Relaxed point defects in Sc2GeO5 (C2/c)

Each is one defect in a periodic cell, named by the atoms that it adds and removes. Nearby atoms may have rearranged, and its site needn't be the most stable one. Unless it was free, the lattice is the bulk crystal's, which may come from another functional.

Sc in place of one Ge atom (Ge11O60Sc25, charge -1), loosely relaxed in r2SCAN:
96
Lattice="-5.2448 0 8.6776 -6.9793 9.7997 -0.0896 -6.9793 -9.7997 -0.0896" pbc="T T T"
Sc -7.643 -8.034 -0.08
Sc -7.727 -1.494 -0.06
Sc -6.35 -4.663 0.044
Sc -6.246 8.482 0.048
O -9.685 2.664 0.117
O -10.1 -3.873 0.351
O -3.207 -0.674 0.451
O -7.718 -5.935 0.728
O -9.325 5.39 0.757
O -7.654 0.456 0.851
O -9.538 -1.237 1.033
O -13.51 0.448 0.979
O -7.708 7.643 1.038
O -6.794 -2.892 1.143
Sc -9.632 0.868 1.147
O -2.511 1.961 1.099
O -6.697 3.25 1.068
Sc -9.732 -5.783 1.184
Sc -2.69 -2.486 1.339
Sc -10.618 3.992 1.29
Ge -10.482 -2.634 1.534
O -12.178 -2.198 1.58
Ge -3.521 0.604 1.594
O -5.228 0.998 1.659
O -5.448 -5.077 1.809
O -11.343 1.544 2.297
O -11.389 -5.527 2.47
Ge -12.928 0.82 2.596
Ge -6.122 3.883 2.606
O -4.446 -2.224 2.706
Ge -6.17 -2.565 2.76
Sc -13.848 -2.454 2.841
Sc -6.905 -5.684 3.035
Sc -6.907 0.795 2.973
O -9.908 -3.229 3.092
O -8.887 1.048 3.134
O -9.902 3.814 3.096
O -7.079 5.28 3.075
O -8.909 -5.981 3.198
O -2.934 0.15 3.188
O -14.043 2.061 3.158
O -7.219 -1.226 3.3
O -8.897 7.101 3.344
O -13.292 -0.558 3.611
O -6.441 2.661 3.815
O -6.782 -3.75 3.943
Sc -10.254 2.099 4.056
Sc -8.923 -8.166 4.154
Sc -8.889 5.091 4.229
Sc -10.36 -5.092 4.254
Sc -8.798 -2.142 4.425
Sc -10.341 8.074 4.351
O -12.8 -2.68 4.706
O -12.615 3.838 4.673
O -5.811 0.563 4.853
O -10.285 -7.095 5.147
O -11.951 1.204 5.051
O -10.271 -1.11 5.271
O -16.32 -0.235 5.33
O -10.366 5.999 5.265
O -12.15 -5.283 5.407
O -9.272 3.215 5.447
O -9.341 -3.841 5.521
O -5.158 -2.034 5.523
Sc -12.238 -0.842 5.497
Sc -12.36 5.719 5.647
Ge -13.059 2.447 5.673
Sc -5.336 2.457 5.662
O -14.772 2.049 5.792
Ge -13.155 -3.916 5.894
Ge -6.188 -0.695 6.01
O -7.821 -1.322 6.103
O -7.888 5.52 6.058
O -14.005 -1.032 6.845
O -14.088 5.113 6.756
Ge -15.73 -0.716 6.919
O -6.982 2.292 6.954
Ge -8.703 2.614 6.99
Ge -8.741 -4.123 7.165
Sc -16.386 2.4 7.168
Sc -9.508 -0.884 7.263
O -12.464 2.724 7.3
Sc -9.611 5.699 7.333
O -12.538 -3.349 7.44
O -16.807 -2.033 7.441
O -9.632 1.183 7.421
O -11.404 -7.415 7.477
O -11.513 -0.544 7.568
O -5.688 -0.162 7.6
O -11.629 5.535 7.6
O -9.77 -5.407 7.864
O -16.181 0.537 8.076
O -9.247 -2.775 8.161
O -9.183 3.801 8.187
Sc -11.452 1.429 8.526
Sc -13.069 4.377 8.457

Ge in place of one O atom (Ge13O59Sc24, charge +2), loosely relaxed in r2SCAN:
96
Lattice="-5.2448 0 8.6776 -6.9793 9.7997 -0.0896 -6.9793 -9.7997 -0.0896" pbc="T T T"
Sc -7.672 -8.133 -0.085
Sc -7.651 5.052 -0.047
O -9.965 -3.805 0.304
O -3.116 -0.618 0.385
O -7.7 -6.02 0.757
O -9.614 5.3 0.752
O -13.464 0.273 0.949
O -6.442 3.646 0.944
O -7.713 7.156 0.898
O -9.373 -1.277 1.033
O -2.557 1.982 1.025
Sc -9.68 -5.768 1.1
O -6.722 -3.155 1.08
O -7.85 1.263 1.122
Sc -2.774 -2.499 1.278
Sc -9.91 0.663 1.305
O -10.085 2.705 1.283
Ge -10.45 -2.627 1.522
Ge -3.536 0.622 1.55
O -5.264 0.947 1.482
O -5.314 -5.406 1.636
O -12.155 -2.179 1.562
Ge -10.575 4.357 2.044
Ge -8.467 2.728 2.308
O -11.237 -5.335 2.439
O -4.44 -2.174 2.616
Ge -13.021 0.615 2.616
Ge -5.938 4.017 2.595
Ge -6.145 -2.624 2.656
Sc -13.853 -2.478 2.828
O -11.278 0.721 2.86
Sc -6.856 -5.748 2.955
Sc -6.694 0.674 2.985
O -9.878 -3.138 3.102
O -7.224 -1.287 3.149
O -13.98 2.016 3.058
O -8.855 -6.016 3.203
O -2.981 0.194 3.157
O -7.006 5.297 3.183
O -8.77 1.071 3.339
O -8.905 7.126 3.272
O -6.198 2.614 3.621
O -13.659 -0.594 3.73
O -6.605 -3.824 3.855
Sc -8.879 -8.124 4.096
Sc -10.242 -5.036 4.249
Sc -8.899 5.098 4.196
Sc -10.317 8.163 4.29
Sc -8.849 -1.975 4.396
O -12.688 -2.686 4.645
Sc -10.261 1.235 4.722
O -12.628 3.872 4.673
O -5.79 0.553 4.845
O -10.335 -7.154 5.108
O -12.106 -5.315 5.233
O -9.329 3.14 5.175
O -10.346 -0.792 5.251
O -16.324 -0.127 5.338
O -10.294 6.053 5.261
O -5.166 -1.987 5.416
O -9.24 -3.672 5.465
Sc -12.466 -0.842 5.497
O -12.212 1.193 5.452
Sc -5.376 2.462 5.591
Sc -12.313 5.782 5.554
Ge -13.099 -3.973 5.759
O -14.857 2.279 5.756
Ge -13.148 2.651 5.817
Ge -6.207 -0.695 6.008
O -7.834 5.464 5.957
O -7.904 -1.135 6.056
O -14.019 -1.193 6.805
Ge -8.722 2.71 6.804
Ge -15.666 -0.582 6.901
O -7.036 2.229 6.883
O -13.93 5.536 6.868
Sc -9.576 -7.343 7.063
Ge -8.68 -4.018 7.121
O -9.816 1.303 7.072
O -12.466 -3.54 7.349
Sc -9.474 5.852 7.289
Sc -9.597 -0.816 7.354
O -12.648 3.104 7.443
O -11.519 -7.241 7.499
O -9.67 -5.412 7.536
O -16.676 -1.888 7.5
O -5.628 -0.23 7.592
O -11.474 6.026 7.631
O -11.617 -0.548 7.822
O -15.876 0.769 8.032
O -9.146 3.888 8.028
O -9.286 -2.719 8.131
Sc -12.968 -1.89 8.509
Sc -11.585 1.667 8.486
Sc -11.494 -4.985 8.556
Sc -11.531 8.154 8.575

Ge in place of one O atom (Ge13O59Sc24, charge +4), loosely relaxed in r2SCAN:
96
Lattice="-5.2448 0 8.6776 -6.9793 9.7997 -0.0896 -6.9793 -9.7997 -0.0896" pbc="T T T"
Sc -7.698 -1.641 -0.064
Sc -7.626 -8.128 -0.032
Sc -7.548 5.056 0.013
O -10.167 -3.863 0.302
O -3.138 -0.538 0.459
O -10.014 2.695 0.475
O -7.657 0.502 0.769
O -7.715 7.155 0.757
O -7.73 -5.931 0.911
O -2.551 2.056 0.893
O -13.589 0.208 0.983
Ge -10.691 4.199 0.979
Sc -9.734 -5.725 1.124
O -6.689 -3.086 1.051
O -9.461 -1.275 1.103
O -6.692 3.473 1.068
Sc -9.68 0.771 1.16
Sc -2.691 -2.329 1.307
Ge -10.488 -2.637 1.512
O -12.172 -2.129 1.504
Ge -3.548 0.774 1.544
O -9.476 5.335 1.507
O -5.245 1.206 1.61
O -5.282 -5.372 1.743
O -11.307 -5.655 2.511
O -4.438 -2.117 2.624
Ge -12.99 0.675 2.572
O -11.249 0.974 2.607
Ge -6.046 3.988 2.612
Ge -6.128 -2.608 2.65
Sc -13.708 -2.337 2.822
Sc -6.759 0.67 2.845
Sc -6.902 -5.739 3.013
O -6.989 5.426 2.976
O -9.928 -3.272 3.071
O -7.232 -1.265 3.125
O -8.753 1.249 3.105
O -13.995 2.025 3.066
O -3.029 0.402 3.177
O -8.836 7.53 3.238
O -8.882 -6.049 3.302
Ge -8.526 2.988 3.669
O -13.407 -0.551 3.754
O -6.644 2.727 3.767
Sc -8.989 5.617 3.801
O -6.739 -3.742 3.873
Sc -8.855 -8.051 4.205
Sc -10.419 8.46 4.241
Sc -10.33 -5.108 4.274
Sc -8.756 -2.151 4.317
Sc -10.387 0.992 4.476
O -12.691 -2.728 4.664
O -5.745 0.584 4.739
O -12.692 3.887 4.691
O -10.248 -0.874 5.047
O -10.412 5.909 5.072
O -12.213 -5.365 5.237
O -10.295 -7.088 5.289
O -16.273 -0.067 5.312
O -9.228 2.519 5.319
O -5.131 -1.961 5.431
O -9.333 -3.756 5.524
O -12.128 1.164 5.479
Sc -12.387 -0.934 5.607
Sc -12.342 5.782 5.566
Ge -13.218 -4.007 5.746
Sc -5.311 2.444 5.713
O -7.962 5.487 5.655
Ge -13.082 2.624 5.849
Ge -6.18 -0.639 5.949
O -14.804 2.263 5.888
O -7.845 -1.216 6.012
O -14.005 -1.124 6.868
Ge -15.687 -0.643 6.864
O -6.964 2.109 6.939
Ge -8.675 2.456 7.031
O -13.936 5.427 6.985
Ge -8.637 -3.966 7.103
Sc -9.468 5.768 7.142
Sc -16.436 2.429 7.184
O -16.718 -1.985 7.317
Sc -9.483 -0.866 7.345
O -12.746 -3.623 7.398
O -12.52 3.122 7.432
O -11.458 -0.909 7.51
O -5.536 -0.133 7.506
O -9.789 1.176 7.512
O -11.473 -7.075 7.643
O -11.443 5.909 7.571
O -9.538 -5.294 7.942
O -16.064 0.608 8.049
O -9.079 3.869 7.954
O -9.068 -2.717 8.234
Sc -11.578 1.699 8.533
Sc -11.501 8.191 8.505
Sc -11.685 -4.911 8.572

Ge in place of one O atom (Ge13O59Sc24, charge +6), loosely relaxed in r2SCAN:
96
Lattice="-5.2448 0 8.6776 -6.9793 9.7997 -0.0896 -6.9793 -9.7997 -0.0896" pbc="T T T"
Sc -7.685 -8.085 -0.063
Sc -7.575 5.245 0.053
O -9.969 -3.81 0.272
O -3.112 -0.609 0.403
O -7.742 -6.025 0.821
O -7.74 1.039 0.938
O -7.729 7.217 0.905
Sc -9.762 -5.783 1.028
O -9.331 -1.346 1.033
O -13.461 0.326 0.963
O -2.548 1.994 0.966
O -6.687 -3.237 1.06
Ge -10.643 4.174 1.067
Sc -9.864 0.548 1.333
O -9.704 2.72 1.345
O -6.972 3.744 1.339
Sc -2.771 -2.366 1.444
O -5.284 0.993 1.36
Ge -10.455 -2.66 1.521
Ge -3.56 0.681 1.511
O -12.136 -2.128 1.568
O -9.494 5.346 1.615
O -5.292 -5.587 1.694
Ge -8.034 2.453 2.027
O -11.352 -5.463 2.353
Ge -6.172 -2.662 2.648
Ge -12.997 0.688 2.623
O -4.52 -2.037 2.665
O -11.257 0.894 2.818
Sc -13.836 -2.336 2.868
Sc -6.564 0.46 2.929
Ge -6.026 4.153 2.912
Sc -6.883 -5.746 3.035
O -9.894 -3.239 3.091
O -7.311 -1.36 3.13
O -13.988 2.046 3.103
O -8.895 -6.044 3.199
O -3.084 0.315 3.17
O -8.693 1.107 3.168
O -7.122 5.465 3.265
O -8.915 7.372 3.361
O -6.713 2.585 3.451
O -13.552 -0.516 3.784
O -6.655 -3.812 3.893
Sc -8.874 -8.066 4.086
Sc -9.027 5.295 4.111
Sc -10.294 -5.09 4.162
Sc -10.379 8.355 4.348
Sc -8.853 -2.101 4.403
O -12.606 -2.685 4.637
Sc -10.2 1.264 4.633
O -12.615 3.904 4.731
O -12.385 -5.415 4.83
O -5.84 0.577 4.834
O -10.382 -7.083 5.123
O -10.245 -0.788 5.132
O -9.323 3.156 5.078
O -10.377 6.079 5.238
O -16.368 0.072 5.436
O -5.154 -1.944 5.469
Sc -12.356 -0.846 5.519
Ge -13.179 -4.001 5.631
O -9.388 -3.838 5.577
Sc -5.418 2.441 5.648
Sc -12.342 5.817 5.59
O -12.104 1.224 5.668
O -14.833 2.4 5.776
Ge -13.099 2.703 5.914
O -7.926 5.549 5.862
Ge -6.223 -0.681 6.034
O -7.851 -1.349 6.1
Ge -8.742 2.748 6.731
O -13.995 -1.195 6.792
Ge -15.626 -0.553 6.916
Sc -16.55 2.341 6.894
O -7.029 2.353 6.891
O -9.675 1.219 7.001
O -13.91 5.485 7.001
Ge -8.642 -4.041 7.14
O -12.505 -3.76 7.253
Sc -9.474 -0.903 7.344
Sc -9.47 5.887 7.261
O -11.513 -7.035 7.498
O -16.681 -1.839 7.471
O -5.614 -0.102 7.568
O -12.551 3.074 7.556
O -11.544 -0.76 7.678
O -11.447 6.083 7.679
O -9.276 -5.561 8.021
O -9.217 3.895 7.969
O -15.838 0.798 8.083
Sc -11.554 1.348 8.122
O -9.18 -2.847 8.29
Sc -12.988 -2.056 8.435
Sc -11.614 -5.09 8.561
Sc -11.509 8.251 8.583

Ge in place of one O atom (Ge13O59Sc24, charge -2), loosely relaxed in r2SCAN:
96
Lattice="-5.2448 0 8.6776 -6.9793 9.7997 -0.0896 -6.9793 -9.7997 -0.0896" pbc="T T T"
Sc -6.452 8.12 -0.067
Sc -7.764 -1.534 -0.039
O -9.912 2.783 0.279
O -10.192 -3.889 0.406
O -3.224 -0.674 0.431
O -7.789 -6.062 0.623
O -9.699 -1.205 0.882
O -13.494 0.306 0.892
O -7.687 0.538 0.852
O -2.547 1.945 0.989
O -6.623 3.33 1.063
O -9.033 5.246 1.1
Sc -9.722 -5.793 1.154
Sc -9.685 0.839 1.184
O -7.905 7.642 1.186
Sc -2.907 -2.582 1.334
Ge -5.191 -4.414 1.369
Ge -10.603 -2.586 1.511
Ge -10.341 4.031 1.522
O -7.286 -2.42 1.593
O -12.336 -2.274 1.56
Ge -3.523 0.594 1.573
O -5.211 1.069 1.643
Ge -13.022 0.702 2.535
O -11.298 1.074 2.501
O -11.404 -5.501 2.552
O -4.431 -1.688 2.654
Ge -6.137 3.886 2.657
Ge -6.011 -2.641 2.81
Sc -14.015 -2.475 2.908
Sc -6.912 -5.607 3.034
Sc -6.77 0.68 2.974
O -14.02 2.088 3.011
O -9.677 3.316 3.027
O -10.034 -3.009 3.114
O -2.766 0.305 3.136
O -8.912 -5.845 3.184
O -8.793 0.451 3.235
O -7.091 5.239 3.26
O -9.048 7.04 3.595
O -13.492 -0.562 3.665
O -6.778 -1.19 3.756
O -6.472 2.596 3.811
Sc -8.863 -8.014 4.145
O -6.778 -3.715 4.099
Sc -8.804 -1.674 4.171
Sc -10.166 1.503 4.231
Sc -10.352 -4.914 4.264
Sc -8.974 4.863 4.293
Sc -10.324 8.452 4.252
O -12.646 3.87 4.602
O -12.733 -2.676 4.733
O -5.384 0.567 4.819
O -10.31 -7.009 5.066
O -10.295 -0.681 5.158
O -12.054 1.227 5.184
O -9.156 2.905 5.344
O -9.311 -3.488 5.365
O -16.294 0.002 5.375
O -4.947 -2.072 5.516
Sc -12.299 -0.789 5.514
O -10.452 5.403 5.494
O -12.141 -5.238 5.637
Sc -5.296 2.441 5.594
Sc -12.396 5.736 5.594
Ge -13.035 2.58 5.712
Ge -6.115 -0.741 5.777
O -14.757 2.238 5.791
Ge -13.23 -3.843 5.929
O -7.852 -1.007 5.972
O -7.937 5.494 6.04
O -14.011 -1.056 6.781
O -13.999 5.108 6.773
Ge -8.656 -4.042 6.894
Ge -15.717 -0.659 6.914
O -6.948 2.193 6.903
Ge -8.667 2.553 6.983
Sc -16.35 2.448 7.143
Sc -9.457 -0.857 7.24
O -9.729 -5.37 7.284
O -12.408 2.884 7.329
O -16.773 -1.99 7.365
Sc -9.634 5.733 7.36
O -11.418 -7.34 7.503
O -5.674 -0.299 7.473
O -9.665 1.185 7.473
O -12.657 -3.43 7.557
O -11.495 -0.627 7.584
O -11.672 5.985 7.849
Sc -11.743 -5.266 8.01
O -8.793 -2.709 7.99
O -16.011 0.646 8.051
O -9.163 3.81 8.101
Sc -11.473 1.458 8.53
Sc -12.929 4.566 8.504
Sc -12.927 -8.233 8.553

Ge in place of one O atom (Ge13O59Sc24, charge -4), loosely relaxed in r2SCAN:
96
Lattice="-5.2448 0 8.6776 -6.9793 9.7997 -0.0896 -6.9793 -9.7997 -0.0896" pbc="T T T"
O -2.814 -0.405 0.105
Sc -6.372 7.917 0.084
Sc -6.122 -4.334 0.206
O -9.64 2.695 0.169
O -9.589 5.292 0.352
O -10.117 -3.897 0.453
O -7.617 0.482 0.818
O -7.529 -5.481 1.016
O -13.593 0.15 0.97
O -2.4 1.991 0.999
O -6.889 -2.637 1.137
Sc -2.912 -2.452 1.065
O -9.562 -1.252 1.07
O -6.752 3.299 1.113
Sc -9.626 -5.798 1.225
Sc -9.623 0.85 1.159
Ge -10.689 3.839 1.198
O -7.922 7.471 1.288
Ge -3.44 0.527 1.537
O -5.1 1.204 1.538
Ge -10.533 -2.63 1.593
O -12.244 -2.247 1.707
O -4.071 -1.145 2.189
O -11.325 1.181 2.371
O -11.407 -5.502 2.494
Ge -13.019 0.712 2.52
Ge -11.46 5.821 2.647
Ge -6.155 3.923 2.655
Ge -6.212 -2.504 2.806
O -9.78 3.661 2.843
Sc -6.831 0.812 2.886
Sc -6.933 -5.606 2.984
Sc -13.978 -2.453 3.04
O -14.001 2.084 3.027
O -2.638 0.51 3.149
O -8.804 1.054 3.094
O -10.012 -3.216 3.165
O -7.194 5.258 3.169
O -8.942 -5.993 3.271
O -7.244 -1.121 3.373
O -13.379 -0.534 3.708
O -6.366 2.612 3.804
O -7.215 -3.688 3.921
Sc -10.232 2.029 3.976
O -8.843 7.272 3.988
Sc -10.334 8.568 4.056
Sc -8.821 -7.926 4.209
Sc -10.42 -5.039 4.338
Sc -9.143 5.144 4.265
Sc -8.751 -2.219 4.405
O -12.684 3.774 4.581
O -12.735 -2.715 4.767
O -5.578 0.492 4.801
O -10.3 -7.011 5.249
O -10.233 -1.047 5.226
O -11.924 1.233 5.154
O -4.944 -2.077 5.331
O -9.113 3.107 5.265
Sc -12.41 5.711 5.26
O -12.242 -5.316 5.426
O -16.461 0.012 5.415
Sc -12.216 -0.822 5.49
O -9.337 -3.84 5.572
Sc -5.329 2.418 5.679
Ge -13.022 2.495 5.731
O -10.529 5.344 5.71
Ge -6.065 -0.826 5.864
O -14.739 2.161 5.891
Ge -13.206 -3.929 5.952
O -7.736 -1.34 6.037
O -7.938 5.523 6.1
O -13.929 5.297 6.675
O -14.055 -1.015 6.76
O -7.029 2.016 6.838
Ge -15.791 -0.683 6.887
Ge -8.682 2.606 6.882
Sc -9.469 -0.788 7.127
Ge -8.657 -4.167 7.215
Sc -16.546 2.377 7.2
O -9.734 1.255 7.285
O -12.346 2.929 7.301
O -11.544 -7.707 7.501
O -12.543 -3.359 7.482
O -16.754 -2.039 7.473
O -5.559 -0.58 7.525
O -11.502 -0.524 7.528
Sc -9.623 5.688 7.459
O -9.896 -5.392 7.622
O -9.366 -2.706 8.025
O -16.062 0.573 8.094
O -9.052 3.78 8.132
O -11.572 5.891 8.224
Sc -6.093 1.14 8.532
Sc -11.422 1.502 8.508
Sc -13.01 4.517 8.482
Sc -13.025 -1.431 8.551

Ge in place of one O atom (Ge13O59Sc24, charge +3, atomic moments summing to 0.7 μB), loosely relaxed in r2SCAN:
96
Lattice="-5.2448 0 8.6776 -6.9793 9.7997 -0.0896 -6.9793 -9.7997 -0.0896" pbc="T T T"
Sc -6.306 -4.84 -0.046
Sc -7.685 5.063 0.07
O -10.135 -3.862 0.284
O -3.168 -0.573 0.472
O -10.049 2.786 0.474
O -7.612 0.548 0.75
O -2.541 2.061 0.803
O -7.667 -5.94 0.85
O -7.763 7.153 0.863
O -13.604 0.169 0.962
Sc -9.664 -5.716 1.119
O -6.692 -3.062 1.079
O -9.451 -1.258 1.075
Sc -9.648 0.815 1.1
O -6.736 3.516 1.108
Sc -2.771 -2.411 1.334
Ge -10.485 -2.625 1.481
O -12.186 -2.177 1.49
Ge -3.531 0.796 1.493
O -5.215 1.27 1.624
O -9.476 5.328 1.571
O -5.228 -5.327 1.744
Ge -10.535 3.88 1.793
O -11.301 -5.611 2.488
Ge -12.997 0.671 2.527
O -11.254 0.985 2.546
O -4.461 -2.054 2.628
Ge -6.037 4.018 2.643
Ge -6.134 -2.587 2.676
Sc -13.752 -2.334 2.808
Sc -6.747 0.691 2.819
Sc -6.872 -5.728 2.963
O -9.921 -3.244 3.04
O -13.976 2.033 3.042
O -7.225 -1.233 3.134
O -2.976 0.484 3.128
O -8.738 1.291 3.089
O -6.998 5.431 3.058
O -8.87 -6.009 3.234
O -8.904 7.55 3.338
O -13.39 -0.548 3.724
Ge -8.506 3.008 3.723
O -6.606 2.702 3.765
O -6.72 -3.742 3.876
Sc -8.99 5.639 3.912
Sc -8.828 -7.995 4.2
Sc -10.314 -5.079 4.271
Sc -8.783 -2.104 4.289
Sc -3.488 -1.158 4.288
Sc -10.412 1.019 4.422
O -12.693 -2.718 4.67
O -5.6 0.52 4.703
O -12.726 3.88 4.671
O -10.268 -0.837 4.989
O -10.278 -7.033 5.209
O -12.223 -5.355 5.224
O -10.441 5.607 5.203
O -16.281 -0.006 5.316
O -9.256 2.503 5.33
O -5.096 -2.008 5.405
O -9.286 -3.687 5.464
O -12.126 1.176 5.48
Sc -12.382 -0.925 5.587
Sc -12.384 5.745 5.596
Sc -5.259 2.436 5.688
O -7.953 5.549 5.738
Ge -13.195 -3.989 5.777
Ge -6.157 -0.677 5.91
O -14.8 2.282 5.895
Ge -13.081 2.632 5.851
O -7.852 -1.147 5.956
O -14.01 -1.114 6.838
Ge -15.696 -0.633 6.853
O -6.975 2.047 6.863
Ge -8.672 2.424 7.045
O -13.991 5.407 6.995
Ge -8.719 -4.038 7.089
Sc -16.42 2.5 7.227
Sc -9.528 5.733 7.167
O -16.722 -1.988 7.285
Sc -9.47 -0.897 7.336
O -12.706 -3.612 7.424
O -12.495 3.173 7.416
O -11.463 -7.304 7.54
O -11.442 -1.001 7.461
O -5.595 -0.253 7.515
O -9.802 1.155 7.537
O -9.787 -5.313 7.617
O -11.52 5.989 7.672
O -16.005 0.624 8.042
O -9.111 3.838 7.959
O -9.075 -2.748 8.216
Sc -11.536 8.076 8.485
Sc -12.862 -8.215 8.574
Sc -12.945 -1.687 8.56
Sc -11.551 1.799 8.563

Ge in place of one O atom (Ge13O59Sc24, charge +1, atomic moments summing to 0.7 μB), loosely relaxed in r2SCAN:
96
Lattice="-5.2448 0 8.6776 -6.9793 9.7997 -0.0896 -6.9793 -9.7997 -0.0896" pbc="T T T"
Sc -7.666 -8.141 -0.083
Sc -7.668 4.939 -0.078
Sc -7.706 -1.604 -0.024
O -10.056 -3.839 0.32
O -3.086 -0.61 0.382
O -9.588 5.308 0.726
O -7.713 -5.937 0.792
O -7.758 0.538 0.809
O -13.485 0.265 0.949
O -6.468 3.578 0.927
O -7.742 7.21 0.918
O -2.523 1.989 1.042
Sc -9.701 -5.759 1.107
O -6.672 -3.043 1.068
O -9.514 -1.302 1.083
Sc -2.767 -2.497 1.28
Sc -9.783 0.701 1.274
O -9.855 2.75 1.289
O -5.239 0.964 1.423
Ge -10.522 -2.671 1.545
Ge -3.52 0.631 1.541
O -5.299 -5.486 1.583
O -12.219 -2.221 1.572
Ge -10.554 4.375 2.016
O -11.253 -5.293 2.433
O -4.419 -2.119 2.629
Ge -13.008 0.625 2.608
Ge -5.944 4.002 2.552
Ge -6.123 -2.574 2.67
Ge -8.5 2.836 2.662
O -11.273 0.839 2.801
Sc -6.862 -5.751 2.916
Sc -13.861 -2.473 2.851
Sc -6.727 0.758 2.88
O -13.996 2.016 3.044
O -9.906 -3.164 3.118
O -7.013 5.288 3.146
O -8.869 -6.017 3.235
O -7.214 -1.254 3.166
O -2.985 0.216 3.162
O -8.787 1.025 3.313
O -8.904 7.132 3.307
O -6.034 2.632 3.644
O -13.6 -0.591 3.733
O -6.576 -3.828 3.818
Sc -8.892 -8.094 4.094
Sc -8.906 5.122 4.195
Sc -10.274 -5.02 4.262
Sc -8.843 -1.957 4.345
Sc -10.309 8.182 4.305
O -12.739 -2.689 4.689
Sc -10.3 1.234 4.679
O -12.627 3.86 4.667
O -5.837 0.58 4.812
O -10.346 -7.148 5.134
O -10.317 -0.78 5.169
O -9.356 3.102 5.218
O -12.099 -5.28 5.339
O -10.316 6.045 5.28
O -5.16 -1.981 5.402
O -16.318 -0.122 5.351
O -9.241 -3.651 5.454
O -12.218 1.181 5.461
Sc -12.318 5.782 5.536
Sc -12.428 -0.869 5.566
Sc -5.38 2.479 5.604
Ge -13.124 -3.947 5.85
O -14.874 2.288 5.754
Ge -13.162 2.641 5.807
O -7.872 -1.194 6.037
Ge -6.196 -0.675 5.969
O -7.857 5.454 5.978
Ge -8.732 2.685 6.836
O -13.937 5.455 6.827
O -14.016 -1.099 6.887
Ge -15.689 -0.563 6.934
O -7.037 2.227 6.902
Sc -9.593 -7.32 7.071
Ge -8.669 -4.018 7.101
O -9.79 1.261 7.096
Sc -9.512 -0.833 7.306
Sc -9.503 5.84 7.301
O -12.534 -3.448 7.426
O -11.529 -7.21 7.536
O -9.688 -5.386 7.528
O -16.707 -1.886 7.49
O -12.679 3.036 7.452
O -11.514 -0.614 7.612
O -5.619 -0.211 7.56
O -11.509 5.995 7.644
O -9.154 3.871 8.045
O -9.237 -2.717 8.129
O -15.924 0.799 8.053
Sc -11.617 1.502 8.408
Sc -11.518 -4.911 8.55
Sc -11.562 8.156 8.588

Ge in place of one O atom (Ge13O59Sc24, charge +5, atomic moments summing to 0.7 μB), loosely relaxed in r2SCAN:
96
Lattice="-5.2448 0 8.6776 -6.9793 9.7997 -0.0896 -6.9793 -9.7997 -0.0896" pbc="T T T"
Sc -7.683 -8.101 -0.088
Sc -7.558 5.153 0.038
O -9.93 -3.796 0.269
O -3.111 -0.62 0.396
O -7.73 -6.033 0.818
O -7.708 7.201 0.902
Sc -9.737 -5.78 1.044
O -9.335 -1.325 1.029
O -13.463 0.319 0.953
O -2.552 1.987 0.968
Ge -10.666 4.173 0.962
O -6.708 -3.226 1.066
O -7.776 1.172 1.101
O -9.797 2.674 1.117
Sc -9.84 0.581 1.337
O -6.842 3.688 1.309
Sc -2.751 -2.397 1.405
O -5.272 0.965 1.397
O -9.444 5.317 1.402
Ge -10.446 -2.653 1.514
Ge -3.546 0.659 1.52
O -12.131 -2.14 1.562
O -5.282 -5.505 1.671
Ge -8.222 2.666 2.218
O -11.299 -5.396 2.363
Ge -6.166 -2.643 2.645
O -4.49 -2.091 2.648
Ge -12.997 0.677 2.612
O -11.257 0.881 2.823
Sc -13.839 -2.365 2.855
Sc -6.644 0.568 2.924
Ge -5.977 4.123 2.869
Sc -6.863 -5.743 3.026
O -9.877 -3.198 3.092
O -7.283 -1.328 3.136
O -13.973 2.046 3.095
O -8.869 -6.042 3.207
O -3.027 0.275 3.158
O -8.737 1.111 3.277
O -7.078 5.432 3.267
O -8.91 7.299 3.334
O -6.513 2.596 3.604
O -13.581 -0.524 3.762
O -6.619 -3.817 3.878
Sc -8.865 -8.078 4.086
Sc -8.967 5.201 4.138
Sc -10.259 -5.065 4.172
Sc -10.367 8.305 4.319
Sc -8.862 -2.023 4.391
O -12.624 -2.658 4.635
Sc -10.247 1.272 4.682
O -12.618 3.892 4.732
O -5.812 0.539 4.827
O -12.284 -5.359 4.89
O -10.387 -7.117 5.104
O -10.291 -0.778 5.199
O -9.359 3.15 5.15
O -10.348 6.036 5.224
O -16.363 0.028 5.414
O -9.351 -3.773 5.535
O -5.144 -1.967 5.478
Sc -12.413 -0.827 5.524
Ge -13.151 -3.987 5.634
O -12.161 1.221 5.634
Sc -5.453 2.442 5.565
Sc -12.321 5.801 5.586
O -14.853 2.4 5.78
Ge -13.123 2.702 5.918
O -7.891 5.506 5.875
Ge -6.218 -0.695 6.027
O -7.869 -1.309 6.101
O -14.018 -1.223 6.788
Ge -8.75 2.717 6.782
Ge -15.648 -0.578 6.911
O -7.04 2.296 6.876
Sc -9.604 -7.475 6.977
O -13.912 5.484 6.984
Ge -8.638 -4.009 7.107
O -9.74 1.234 7.069
O -12.497 -3.713 7.259
Sc -9.463 5.866 7.255
Sc -9.527 -0.877 7.356
O -11.528 -7.043 7.499
O -16.688 -1.876 7.462
O -5.614 -0.137 7.573
O -12.575 3.095 7.554
O -11.44 6.034 7.662
O -11.597 -0.695 7.756
O -9.357 -5.525 7.917
O -9.184 3.895 8.004
O -15.873 0.761 8.07
O -9.209 -2.828 8.256
Sc -11.603 1.4 8.285
Sc -11.625 -5.079 8.528
Sc -13.009 -2.046 8.455
Sc -11.512 8.221 8.579
